Relaxed structures from a DFT study of an O vacancy near the interface of amorphous HfO2 on amorphous InGaZnO4

They can include metastable forms and reference structures, such as a clean host or a free molecule. Learned potentials proposed many of the starting structures, and made any amorphous part.

A periodic cell (Ga20Hf40In20O160Zn20), relaxed in r2SCAN:
260
Lattice="11 0 0 0 11 0 0 0 26.3517" pbc="T T T"
O 7.92 1.028 0.07
O 6.083 8.363 0.129
In 1.76 9.271 0.254
O 4.455 5.653 0.443
O 5.233 0.073 0.463
Ga 0.878 4.334 0.701
O 3.467 8.216 0.686
O 10.349 5.55 0.842
In 9.584 2.12 0.9
Zn 5.277 2.012 1.022
O 0.218 7.909 1.187
O 7.645 9.761 1.547
Zn 6.98 7.476 1.628
O 7.179 5.399 1.753
In 4.874 9.562 1.81
In 1.901 1.025 1.881
In 9.718 9.542 1.895
O 0.794 10.246 1.869
O 0.771 2.833 1.969
O 1.835 5.375 1.973
Zn 7.314 0.6 2.068
O 3.667 2.158 2.173
Ga 9.021 5.489 2.188
In 3.684 6.545 2.184
O 6.651 2.414 2.388
O 8.756 7.415 2.395
O 9.319 0.797 2.632
O 9.235 3.643 2.63
Ga 0.702 6.779 2.571
O 5.345 7.758 2.809
O 3.245 10.463 2.8
Zn 2.934 3.759 2.891
Zn 6.188 4.192 3.011
O 2.071 7.781 3.244
O 5.851 10.891 3.386
O 4.465 4.861 3.491
Ga 1.694 9.621 3.575
Zn 4.249 0.981 3.705
O 10.444 5.913 3.655
In 0.092 3.826 3.764
Zn 8.176 2.489 3.899
O 10.367 9.267 3.951
O 1.266 0.646 4.075
In 10.236 0.369 4.589
O 1.959 4.013 4.566
In 9.104 7.6 4.566
In 5.789 7.413 4.803
Ga 6.864 10.498 4.833
O 7.439 6.125 4.884
O 7.353 8.787 4.946
O 6.756 3.375 4.986
O 8.203 0.768 5.219
O 10.181 2.648 5.175
O 3.855 6.714 5.192
O 3.776 1.869 5.372
O 2.254 9.523 5.384
In 3.612 4.663 5.612
In 2.078 0.657 6.073
Zn 5.494 2.18 6.069
Ga 7.122 4.789 6.11
Ga 3.029 8.044 6.113
O 5.971 0.15 6.317
O 9.902 7.548 6.499
O 0.032 10.748 6.475
O 4.813 8.531 6.705
Zn 0.362 8.828 6.824
Ga 10.688 3.111 6.897
O 5.479 5.095 6.957
Ga 7.823 1.02 7.103
O 1.797 7.504 7.314
O 0.085 4.825 7.414
O 8.38 4.903 7.445
O 1.072 1.981 7.508
Ga 4.89 10.213 7.492
O 6.594 2.324 7.647
O 3.043 4.402 7.632
Ga 9.761 6.135 7.62
Zn 5.512 7.023 7.741
O 3.156 10.78 7.735
O 9.297 2.191 7.761
O 8.535 10.611 8.027
Zn 1.706 5.76 8.148
In 10.506 0.448 8.427
O 7.156 7.36 8.655
Zn 2.241 2.845 8.778
Ga 4.653 4.523 8.809
O 0.613 9.547 8.821
In 7.96 3.453 8.959
O 5.785 10.498 9.039
O 4.487 6.378 9.254
In 7.572 9.268 9.266
Ga 2.377 10.06 9.3
O 4.134 2.798 9.404
O 10.231 6.737 9.363
Zn 5.546 1.441 9.473
O 6.295 4.543 9.931
O 3.694 8.935 9.94
O 2.083 5.817 10.068
Ga 10.898 8.399 10.111
O 7.245 1.948 10.246
O 2.114 0.409 10.439
O 10.176 0.927 10.372
In 6.304 6.668 10.544
O 1.46 2.975 10.566
Ga 3.147 7.24 10.578
O 9.258 9.098 10.6
O 9.048 4.006 10.678
Ga 9.608 5.753 10.827
O 6.443 8.842 11.075
Ga 4.897 9.952 11.1
O 1.395 8.182 11.169
O 4.944 0.795 11.293
In 8.44 0.724 11.38
Ga 1.648 4.591 11.378
In 3.221 1.959 11.463
Zn 0.615 0.449 11.634
Zn 6.791 3.416 11.629
O 8.147 6.525 11.611
O 10.994 5.279 11.945
O 4.529 6.801 11.889
O 3.293 4.053 12.143
In 9.829 3.335 12.59
In 8.604 8.517 12.561
O 10.998 9.924 12.701
O 7.873 2.235 12.844
O 4.208 9.542 12.784
Ga 4.384 5.264 12.903
Ga 0.98 8.39 13.046
O 7.982 10.565 13.004
O 10.626 1.512 13.058
O 6.143 4.565 13.101
O 2.416 1.134 13.274
O 1.991 6.724 13.445
O 10.338 7.48 13.408
Zn 5.493 8.362 13.464
O 0.845 3.852 13.721
Zn 7.631 5.91 13.681
O 7.193 7.738 13.85
O 9.194 4.779 13.979
Zn 9.956 10.845 13.975
Zn 3.212 10.482 14.103
Hf 0.216 5.76 14.158
Hf 7.085 1.132 14.493
Hf 1.169 2.068 14.536
O 5.222 2.131 14.716
O 4.304 5.51 14.738
O 1.871 8.907 14.725
Hf 3.04 7.151 15.227
Hf 5.745 4.057 15.312
O 4.725 8.291 15.312
O 8.623 0.152 15.418
O 0.459 0.283 15.545
O 7.561 2.815 15.531
O 10.333 2.643 15.634
O 5.929 10.905 15.749
O 1.662 5.739 15.784
O 7.126 5.398 15.948
O 2.457 2.582 15.988
O 10.189 5.96 15.962
O 3.18 10.871 16.03
Hf 9.072 4.246 16.092
Hf 4.477 1.343 16.52
Hf 9.835 1.009 16.67
Hf 1.384 9.761 16.708
Hf 5.885 9.074 16.758
O 7.62 8.176 16.903
O 4.916 3.564 17.01
O 2.471 7.866 17.127
O 10.864 8.239 17.121
Hf 0.646 6.374 17.412
O 0.087 4.177 17.537
Hf 1.956 3.35 17.76
O 5.188 7.398 17.845
O 8.49 4.614 17.949
O 10.571 10.573 17.901
O 5.879 1.342 18.049
Hf 6.94 6.175 17.951
Hf 9.149 8.766 18.159
O 9.294 1.965 18.331
O 3.459 2.056 18.39
O 2.315 10.217 18.384
O 2.24 5.224 18.602
O 5.163 9.844 18.57
O 8.08 10.447 18.573
O 1.004 2.013 18.884
Hf 3.612 8.424 18.985
Hf 5.296 3.1 19.093
Hf 9.967 3.754 19.231
O 5.957 5.022 19.185
O 8.227 7.175 19.154
O 10.659 6.03 19.276
Hf 9.72 0.425 19.719
O 1.695 7.769 19.708
Hf 6.355 0.196 19.764
Hf 2.586 0.739 19.771
O 10.029 8.884 20.02
O 6.907 2.404 20.169
O 4.628 1.195 20.446
Hf 1.441 5.794 20.394
O 8.731 4.723 20.502
O 4.295 7.443 20.62
O 0.563 0.118 20.684
O 0.517 4.037 20.736
O 3.065 9.839 20.652
O 9.727 2.217 20.79
O 4.291 3.806 20.768
Hf 9.305 6.633 20.88
O 8.164 0.119 20.976
Hf 0.83 9.074 21.079
O 2.344 1.973 21.446
O 6.035 9.836 21.471
Hf 7.641 3.477 21.689
Hf 4.649 5.657 21.665
O 0.188 6.985 21.759
Hf 0.446 2.262 21.872
O 7.968 7.77 21.857
O 6.559 5.185 22.133
O 2.558 5.869 22.053
Hf 4.204 2.287 22.315
Hf 4.23 9.185 22.274
Hf 7.95 9.713 22.42
O 2.121 8.635 22.645
O 10.118 9.492 22.616
O 4.071 0.177 22.859
O 6.229 2.417 22.885
O 8.976 5.563 22.852
O 5.103 7.323 23.1
O 4.19 4.25 23.222
O 8.769 2.845 23.278
O 0.628 0.799 23.465
O 0.461 3.388 23.532
Hf 7.287 6.66 23.531
Hf 1.558 6.917 23.492
O 8.553 0.059 24.046
O 7.273 8.699 24.129
O 3.32 2.094 24.32
Hf 9.707 4.392 24.364
Hf 10.441 10.391 24.395
O 4.025 9.224 24.528
O 6.165 0.279 24.567
Hf 7.353 1.972 24.58
O 0.12 5.986 24.623
O 2.988 6.3 24.739
Hf 4.167 0.208 24.884
O 5.937 5.776 24.864
O 0.645 8.588 24.925
Hf 1.238 2.034 25
Hf 4.029 4.291 25.189
O 8.522 6.339 25.238
Hf 4.636 7.373 25.311
O 8.243 3.6 25.619
O 5.601 3.033 25.747
Hf 7.306 9.992 25.795
O 10.765 3.299 25.918
Hf 10.178 7.245 25.885
O 9.334 9.223 25.942
O 10.852 0.771 25.953
O 2.279 3.671 26.019
O 2.42 0.335 26.115
Zn 6.831 4.78 26.296

A periodic cell (Ga40Hf80In40O319Zn40, charge +2), relaxed in HSE06:
519
Lattice="11 11 0 -11 11 0 0 0 26.3517" pbc="T T T"
O -3.045 12.061 0.036
O -4.903 8.424 0.093
O 6.115 8.393 0.085
O 7.952 12.07 0.064
In 1.777 9.32 0.234
In -9.257 9.326 0.286
O 4.436 5.708 0.407
O 5.249 11.077 0.447
O 4.389 16.738 0.437
O -5.775 11.112 0.487
O 3.491 8.27 0.637
Ga 0.892 4.335 0.728
O -7.533 8.299 0.674
Ga 0.887 15.348 0.699
O -0.595 5.582 0.811
O -0.612 16.595 0.845
In -1.384 2.115 0.935
In -1.404 13.143 0.905
Zn -5.745 13.045 1.027
Zn 5.264 13.021 0.995
O 0.267 7.944 1.111
O 0.194 18.97 1.157
O -3.297 9.798 1.497
O 7.679 9.792 1.513
Zn -4.007 7.466 1.564
Zn 6.995 7.461 1.577
O -3.789 5.406 1.666
O -3.793 16.408 1.692
In -1.259 9.52 1.844
In -6.121 9.587 1.816
In 4.92 9.56 1.795
O 0.788 10.278 1.84
O -10.235 10.303 1.888
In -9.084 12.058 1.925
In 1.905 12.05 1.873
In -1.288 20.521 1.896
O 0.782 2.848 1.998
O 1.878 5.377 1.985
O 0.783 13.849 1.96
O 1.851 16.393 1.965
In 3.679 6.598 2.145
Zn -3.69 11.604 2.05
Zn 7.303 11.599 2.083
Ga -1.962 5.504 2.164
O -7.327 13.183 2.228
O 3.664 13.172 2.165
Ga -1.97 16.504 2.201
In 3.652 17.623 2.192
O -2.191 7.434 2.251
O -2.223 18.434 2.342
O -4.355 13.42 2.382
O 6.613 13.405 2.391
Ga 0.711 6.791 2.492
Ga 0.674 17.784 2.501
O -1.738 3.669 2.607
O -1.735 14.669 2.62
O 3.268 10.488 2.698
O -1.713 11.891 2.658
O 9.269 11.885 2.692
O 5.374 7.736 2.758
O -5.623 7.761 2.75
O -7.762 10.476 2.822
Zn 3.006 3.81 2.949
Zn 2.975 14.791 2.874
Zn -4.774 15.205 2.948
Zn 6.226 15.219 2.92
O 2.062 7.832 3.126
O 2.009 18.855 3.119
O 5.888 10.823 3.412
O -5.114 10.856 3.39
O 4.521 15.914 3.448
O 4.55 4.946 3.504
Ga 1.778 9.645 3.52
O -0.509 5.929 3.592
Ga -9.324 9.651 3.569
O -0.526 16.925 3.63
Zn -6.721 11.953 3.724
Zn 4.293 11.953 3.652
In 0.118 3.856 3.791
Zn 8.188 13.468 3.85
In 0.125 14.845 3.761
O -0.73 9.266 3.89
Zn -2.788 13.44 3.852
O 1.249 11.615 4.043
O -0.746 20.292 3.951
O -9.783 11.643 4.103
O -3.357 5.992 4.494
In -1.892 7.584 4.489
In -1.914 18.589 4.54
O 2.007 4.036 4.607
In -0.766 11.313 4.551
In 10.188 11.365 4.61
O 2.007 15.03 4.556
O -3.361 16.958 4.605
In 5.796 7.093 4.703
In -5.203 7.2 4.712
Ga -4.125 10.382 4.835
Ga 6.833 10.348 4.889
O 3.691 17.876 4.931
O 3.737 6.853 5.041
O -3.716 8.647 4.969
O 7.233 8.603 5.016
O -4.173 14.249 5.048
O 6.789 14.289 5.011
O -0.818 2.674 5.183
O -2.772 11.649 5.237
O -0.77 13.634 5.164
O 2.389 9.576 5.297
O 8.169 11.645 5.268
O 3.785 12.723 5.342
O -8.923 9.491 5.412
O -7.23 12.727 5.415
In 3.646 15.869 5.501
In 3.579 4.872 5.636
Ga -3.755 4.837 5.868
In 2.095 11.604 6.013
Zn 5.457 13.172 6.038
Ga -3.742 15.768 5.963
Ga -8.002 8.069 6.095
Ga 3.038 8.109 6.134
In -8.985 11.659 6.079
Zn -5.527 13.17 6.074
O -5.372 5.647 6.288
O -5.002 11.118 6.306
O -1.141 7.457 6.431
O 0.067 10.617 6.419
O 5.981 11.072 6.377
O -5.387 16.507 6.414
O -1.109 18.508 6.482
O -0.054 21.742 6.507
O -6.274 8.552 6.694
Zn 0.364 19.809 6.773
Ga -0.38 3.104 6.931
O 4.732 8.484 6.892
Zn 0.271 8.689 6.928
Ga -0.317 14.087 6.883
Ga -3.273 11.958 7.074
Ga 7.73 12.002 7.103
O 1.796 7.494 7.302
O 1.797 18.47 7.328
O 0.066 4.802 7.443
O -2.71 4.888 7.37
Ga -6.159 10.221 7.441
O 0.068 15.789 7.406
O 0.995 1.96 7.542
Ga 4.866 10.184 7.527
O 1.027 12.908 7.517
O 3.274 15.511 7.506
O -2.664 15.877 7.46
Ga -1.3 6.1 7.632
Ga -1.258 17.103 7.608
O 3.22 4.554 7.683
Zn -5.488 7.031 7.674
Zn 5.598 6.968 7.721
O -7.892 10.77 7.713
O 3.13 10.761 7.724
O -4.47 13.263 7.732
O 6.447 13.269 7.7
O -1.815 2.197 7.757
O -1.728 13.17 7.754
O -2.51 10.57 8.001
Zn 1.739 16.655 8.003
O 8.406 10.639 8.142
Zn 1.663 5.758 8.215
In -0.565 11.421 8.23
In 10.386 11.422 8.418
O 7.18 7.332 8.728
O -3.923 7.364 8.711
In -3.213 3.514 8.907
O 0.604 9.55 8.879
O 0.588 20.578 8.869
O -5.282 10.468 9.002
In -3.073 14.373 8.977
Zn 2.046 2.437 9.055
Zn 2.087 13.267 9.07
Ga -6.523 15.411 9.099
In -3.566 9.285 9.226
O 5.638 10.482 9.16
Ga 4.176 15.619 9.171
O 4.398 17.536 9.183
O 4.591 6.306 9.309
O -0.978 6.739 9.295
In 7.515 9.247 9.331
Ga -8.648 10.125 9.293
Ga 2.36 10.058 9.261
O -0.802 17.683 9.352
Zn 5.454 12.499 9.458
O -6.991 13.68 9.52
Zn -5.396 12.359 9.594
O 3.909 13.795 9.597
O 6.028 15.545 9.928
O -4.769 15.427 9.978
O 2.328 16.455 9.995
O 3.501 8.912 10.123
Ga -0.146 19.361 10.066
O 2.015 6.008 10.219
O -7.459 9.027 10.15
O -8.946 11.638 10.247
O -0.752 11.404 10.315
O 2.245 11.562 10.261
O -3.625 12.829 10.329
O 7.158 13.02 10.251
O -0.922 0.979 10.358
In -4.833 6.64 10.507
Ga 3.403 7.127 10.518
Ga -0.326 9.513 10.46
Ga 3.063 18.199 10.514
O -2.092 4.086 10.63
In 6.4 6.592 10.567
O -1.765 20.045 10.62
Ga -1.516 5.861 10.747
O -2.056 9.167 10.715
O -2.002 14.991 10.724
O 1.319 3.057 10.754
O 1.246 13.825 10.786
Ga -1.412 16.732 10.836
O -4.685 8.769 11.115
O 6.375 8.802 11.094
Ga 4.88 10 11.088
O 1.32 18.904 11.085
Ga -6.187 9.888 11.302
O -6.131 11.726 11.344
In 8.333 11.761 11.342
O 5.011 11.849 11.387
Ga 1.548 15.498 11.417
Zn 0.596 0.601 11.543
Ga 1.585 4.683 11.513
In -7.751 13.01 11.545
Zn 0.772 11.926 11.568
In 3.337 12.995 11.629
Zn 6.634 14.352 11.648
O -3.019 6.494 11.671
In -2.389 11.756 11.654
Zn -4.163 14.375 11.681
O -2.843 17.517 11.666
O -6.602 6.711 11.81
O -0.142 5.438 11.929
O 4.624 6.785 11.946
O 0.779 9.501 11.865
O 0 16.363 11.938
O 3.393 4.144 11.959
O 3.145 15.005 12.293
In -1.2 3.316 12.385
In -2.921 8.581 12.463
In -2.43 19.506 12.588
O 0.24 20.969 12.559
In -1.268 14.368 12.725
O 4.191 9.615 12.768
Ga 4.444 5.221 12.931
O 7.991 10.552 12.916
O -0.579 12.425 12.86
O 7.818 13.226 12.879
Ga 4.226 16.3 12.935
O -0.35 1.591 13.044
O -6.738 9.501 13.022
O -3.432 10.582 13.011
O -3.176 13.269 12.962
Ga 1.014 19.355 12.98
O 5.923 15.457 13.095
O 2.252 12.119 13.229
O -4.835 15.567 13.17
Zn 5.427 8.319 13.327
Ga 0.764 8.448 13.295
O -8.558 12.152 13.267
O 1.782 6.83 13.367
O -0.665 18.577 13.443
O 1.025 3.954 13.518
Zn -3.487 5.645 13.515
O 1.979 17.756 13.471
O -0.904 7.71 13.687
O 0.659 14.839 13.724
O -1.746 4.654 13.912
O 7.14 7.816 13.905
Zn 10.188 10.771 13.909
Zn -3.448 16.977 13.869
O -3.778 7.598 14.03
Zn -5.446 8.534 13.951
O -1.858 15.87 14.015
Hf 0.116 5.691 14.085
Zn 3.149 10.501 14.057
Zn -7.864 10.521 14.192
Hf 0.177 16.812 14.181
Hf 1.202 2.163 14.494
Hf -3.992 12.031 14.544
Hf 7.249 11.989 14.519
Hf 1.002 13.042 14.574
O 4.16 5.442 14.729
O 1.757 8.954 14.76
O -5.842 13.108 14.777
O 4.202 16.563 14.776
O 1.825 19.94 14.757
Hf 2.914 7.099 15.174
O 4.613 8.15 15.171
O 5.394 13.147 15.206
Zn -2.178 7.54 15.298
O 8.78 10.897 15.278
Hf 2.982 18.275 15.309
Hf -5.276 15.008 15.362
Hf 5.512 15.152 15.441
O -3.786 5.101 15.532
O -10.542 11.368 15.473
O -0.835 13.611 15.525
O -0.43 2.784 15.634
O -6.265 8.261 15.631
O 6.026 10.704 15.606
O -2.626 11.064 15.573
O -3.516 13.832 15.582
O 1.478 5.737 15.704
O 0.414 11.335 15.687
O -5.236 10.838 15.786
O 8.073 13.318 15.767
O 1.602 16.838 15.777
O -0.996 6.03 15.891
O 2.217 13.788 15.908
O 2.476 2.643 15.973
O 3.089 10.865 15.96
O -3.921 16.423 15.969
O -0.856 16.968 15.983
Hf -1.971 4.173 16.097
O -7.951 10.931 16.107
Hf -1.992 15.246 16.093
Hf 9.751 12.14 16.505
Hf 5.869 8.844 16.556
Hf -1.305 11.963 16.58
Hf -6.6 12.348 16.57
Hf -9.722 9.836 16.736
Hf 1.306 9.783 16.699
Hf 4.69 11.832 16.741
O -3.301 7.975 16.791
O 7.643 8.095 16.935
O 2.385 7.831 17.069
O -0.273 8.241 17.064
Hf -5.006 9.195 17.066
O -6.096 14.597 17.064
O 2.408 18.914 17.188
O -0.184 19.263 17.169
Hf 0.577 6.398 17.417
O 5.358 15.301 17.392
Hf 0.581 17.397 17.423
O -0.03 4.287 17.526
O 0.02 15.136 17.513
Hf 1.855 3.352 17.729
O 10.444 10.65 17.761
Hf 1.89 14.339 17.755
O -2.688 4.619 17.891
O 5.201 7.421 17.862
O 4.895 10.005 17.963
O -0.735 10.523 17.95
O -2.543 15.626 17.962
Hf -4.014 17.172 18.027
O -5.731 7.496 18.067
O -5.158 12.377 18.067
Hf -4.297 6.033 18.221
O 6.013 12.453 18.15
O 3.55 13.117 18.238
Hf -1.896 19.836 18.176
O -1.697 2.016 18.271
Hf -1.975 8.713 18.252
O -1.702 12.952 18.315
O -3.509 10.033 18.378
O 2.191 10.252 18.369
O -7.607 13.128 18.404
O 2.143 5.244 18.539
O -8.875 10.255 18.456
O -6.107 9.993 18.611
O 2.18 16.231 18.563
O 8.006 10.484 18.661
O 0.928 2.023 18.84
Hf 3.586 8.484 18.932
O 1.036 12.947 18.89
Hf -7.499 8.509 19.05
Hf -5.741 14.127 19.119
Hf -1.102 3.782 19.231
O -2.915 7.143 19.218
Hf 5.277 14.166 19.205
Hf -1.063 14.767 19.234
O -5.048 16.052 19.247
O -2.74 18.213 19.208
O -0.39 6.104 19.261
O -0.371 17.013 19.288
Hf 9.808 11.481 19.642
O 1.701 7.805 19.675
Hf -1.11 11.533 19.724
O 1.639 18.794 19.741
O -5.144 5.226 19.758
Hf -4.701 11.235 19.767
Hf -8.451 11.787 19.797
Hf 2.659 11.77 19.752
Hf 6.554 11.413 19.906
O -1.019 8.758 20.036
O -0.95 20.123 19.98
O -4.124 13.401 20.208
O 6.92 13.529 20.258
O -2.343 4.77 20.437
Hf 1.414 5.819 20.379
O 4.665 12.302 20.403
Hf 1.438 16.822 20.387
O 3.303 9.908 20.497
O -6.423 12.25 20.45
O -2.297 15.702 20.501
O 4.323 7.504 20.56
O -1.239 2.276 20.728
O 0.471 4.092 20.706
O -6.76 7.565 20.69
O -8.008 9.897 20.684
O -2.76 11.007 20.711
O 0.642 11.069 20.662
O -10.426 11.213 20.726
O 0.532 15.051 20.696
O -1.203 13.237 20.805
O 4.158 14.808 20.789
O -6.734 14.854 20.772
Hf -1.722 6.654 20.886
Hf -1.698 17.58 20.923
O 8.287 11.254 21.028
Hf 0.755 9.047 21.081
Hf 0.81 20.148 21.103
O 6.134 9.928 21.39
O 2.366 12.936 21.437
O -8.691 13.059 21.437
O -4.951 9.933 21.493
Hf 4.645 5.713 21.633
Hf 4.683 16.703 21.624
Hf -3.433 14.529 21.721
O 0.172 18.003 21.743
Hf -3.322 3.626 21.807
O 0.191 6.998 21.752
Hf 0.412 2.299 21.895
O -3.021 7.792 21.889
Hf 0.501 13.337 21.898
O -2.982 18.802 21.852
O 2.564 5.935 22.001
O 2.563 16.898 22.025
O -4.455 16.246 22.132
Hf 4.303 9.227 22.205
O -4.468 5.225 22.292
Hf -6.788 9.213 22.298
Hf -6.831 13.333 22.327
Hf 4.219 13.337 22.346
Hf 8.043 9.746 22.392
Hf -3.046 9.751 22.369
O 2.17 8.687 22.523
O -0.854 9.534 22.564
O -0.831 20.515 22.623
O 2.116 19.661 22.652
O -2.06 5.491 22.802
O 4.142 11.203 22.822
O -2.044 16.576 22.833
O -6.944 11.226 22.869
O -4.802 13.459 22.903
O 6.266 13.469 22.899
O 5.133 7.383 23.048
O -5.875 7.386 23.108
O 4.176 4.301 23.207
O 4.199 15.28 23.224
O -2.146 2.837 23.264
O -2.26 13.899 23.261
O 0.624 11.858 23.449
O 0.626 0.847 23.478
O 0.488 3.432 23.549
Hf 1.592 6.994 23.471
O 0.473 14.446 23.535
Hf -3.715 17.718 23.523
Hf 1.563 17.938 23.471
Hf -3.728 6.714 23.572
O -2.442 11.111 23.957
O 8.579 11.084 24.037
O -3.692 8.77 24.093
O 7.299 8.76 24.077
O -7.682 13.137 24.329
O 3.309 13.088 24.287
Hf -1.254 4.422 24.369
Hf -0.563 10.441 24.367
Hf -1.297 15.426 24.368
Hf -0.532 21.42 24.423
O -6.979 9.275 24.513
O 4.03 9.252 24.473
O 0.137 6.043 24.555
O -4.835 11.324 24.589
O 6.182 11.325 24.567
Hf -3.653 13.013 24.586
Hf 7.416 12.972 24.56
O 0.112 17.026 24.596
O 3.002 6.347 24.694
O 2.989 17.341 24.709
O -5.067 16.835 24.839
O -5.073 5.86 24.91
O 0.687 8.64 24.87
Hf -6.832 11.248 24.893
Hf 4.184 11.221 24.857
O 0.659 19.633 24.939
Hf 1.248 2.066 25.015
Hf 1.251 13.052 25.007
Hf 4.017 4.34 25.173
O -2.432 6.37 25.186
Hf 4.021 15.37 25.193
O -2.467 17.361 25.207
Hf -6.387 7.431 25.332
Hf 4.639 7.424 25.296
O -2.763 3.637 25.539
O -2.754 14.63 25.602
Hf -0.789 7.284 25.842
Hf -3.676 10.026 25.772
Hf 7.326 10.029 25.775
O -5.414 14.086 25.756
O 5.568 14.102 25.767
O -0.241 3.301 25.939
O -1.637 9.254 25.872
O -0.144 11.789 25.925
O -0.24 14.318 25.916
Hf -0.818 18.28 25.865
O -1.665 20.243 25.904
O -0.135 0.781 25.961
O 2.275 3.709 26.014
O 2.278 14.696 25.996
O -8.575 11.382 26.139
O 2.426 11.37 26.089
Zn -4.171 15.81 26.249
Zn -4.175 4.759 26.251
